Relaxed structures: R-3m Bi3Se4(0001) on Fm-3m Ir2P(111)

3 cells of Bi3Se4(0001) on 4 of Ir2P(111), with [1-100] along [10-1]; the film is strained by +4.4% and +4.4% in the plane and −7.7% along its normal. The learned potential PET-MAD placed the film on the substrate, for up to three pairs of terminations. DFT then relaxed up to 6 Å on each side of the interface, with the rest of the substrate held and the rest of the film rigid, and the same atoms of each slab alone.

The interface (9 Bi, 32 Ir, 16 P and 12 Se atoms), relaxed in r2SCAN+rVV10:
69
Lattice="7.822 0 0 -3.911 6.774 0 0 0 35.84" pbc="T T F"
Ir 0.003 2.253 6.551
Ir 3.914 2.253 6.551
Ir -1.952 5.641 6.551
Ir 1.959 5.641 6.551
P -1.952 3.384 7.21
P 1.959 3.384 7.21
P -3.907 6.771 7.21
P 0.004 6.771 7.21
Ir 1.959 1.127 8.11
Ir 5.87 1.127 8.11
Ir 0.003 4.514 8.11
Ir 3.914 4.514 8.11
Ir -1.954 3.386 9.651
Ir 1.957 3.386 9.651
Ir -3.91 6.773 9.651
Ir 0.001 6.773 9.651
P 1.956 1.13 10.47
P 5.867 1.13 10.47
P 0.001 4.517 10.47
P 3.911 4.517 10.47
Ir 0 2.258 11.26
Ir 3.911 2.258 11.26
Ir -1.956 5.645 11.26
Ir 1.956 5.645 11.26
Ir 1.964 1.133 12.86
Ir 5.863 1.124 12.866
Ir 0.012 4.521 12.874
Ir 3.902 4.505 12.865
P 0.004 2.261 13.645
P -1.948 5.644 13.644
P 3.912 2.254 13.66
P 1.953 5.638 13.659
Ir -3.903 6.765 14.423
Ir 3.912 0.012 14.495
Ir -1.951 3.381 14.455
Ir 1.968 3.372 14.507
Ir -0.01 2.22 16.036
Ir -1.962 5.627 16.034
Ir 3.948 2.278 16.088
Ir 1.977 5.666 16.059
P 0.012 0.002 16.77
P 5.859 3.38 16.845
P 3.933 0.012 16.885
P 1.965 3.395 16.899
Ir 1.928 1.111 17.598
Ir -0.016 4.502 17.575
Ir 3.883 4.522 17.735
Ir 5.83 1.125 17.77
Se 2.827 6.245 19.557
Bi 4.796 2.866 19.733
Se 2.667 0.852 19.909
Se -0.191 3.687 19.872
Bi 0.407 1.225 21.359
Bi 0.554 5.827 21.354
Se -2.171 5.903 23.149
Se 5.641 1.367 23.218
Se 1.684 3.589 23.157
Bi 3.035 1.353 24.676
Bi -0.876 3.611 24.676
Bi 3.035 5.869 24.676
Se 0.427 1.353 26.189
Se 4.338 3.611 26.189
Se 0.427 5.869 26.189
Bi 5.642 1.349 28.062
Bi 1.731 3.607 28.062
Bi -2.18 5.865 28.062
Se 3.034 1.348 29.326
Se -0.877 3.606 29.326
Se 3.034 5.864 29.326

The strained slab of R-3m Bi3Se4(0001) alone (9 Bi and 12 Se atoms), relaxed in r2SCAN+rVV10:
21
Lattice="7.822 0 0 -3.911 6.774 0 0 0 22.4" pbc="T T F"
Se 2.989 1.348 6.551
Se -0.922 3.606 6.551
Se 2.989 5.864 6.551
Bi 0.384 1.347 7.817
Bi 4.295 3.605 7.817
Bi 0.384 5.863 7.817
Se 5.595 1.344 9.691
Se 1.684 3.602 9.691
Se -2.227 5.86 9.691
Bi 2.987 1.344 11.2
Bi -0.924 3.602 11.2
Bi 2.987 5.86 11.2
Se 0.379 1.344 12.712
Se 4.29 3.602 12.712
Se 0.379 5.86 12.712
Bi 5.594 1.341 14.586
Bi 1.683 3.599 14.586
Bi -2.228 5.856 14.586
Se 2.986 1.339 15.849
Se -0.925 3.597 15.849
Se 2.986 5.855 15.849
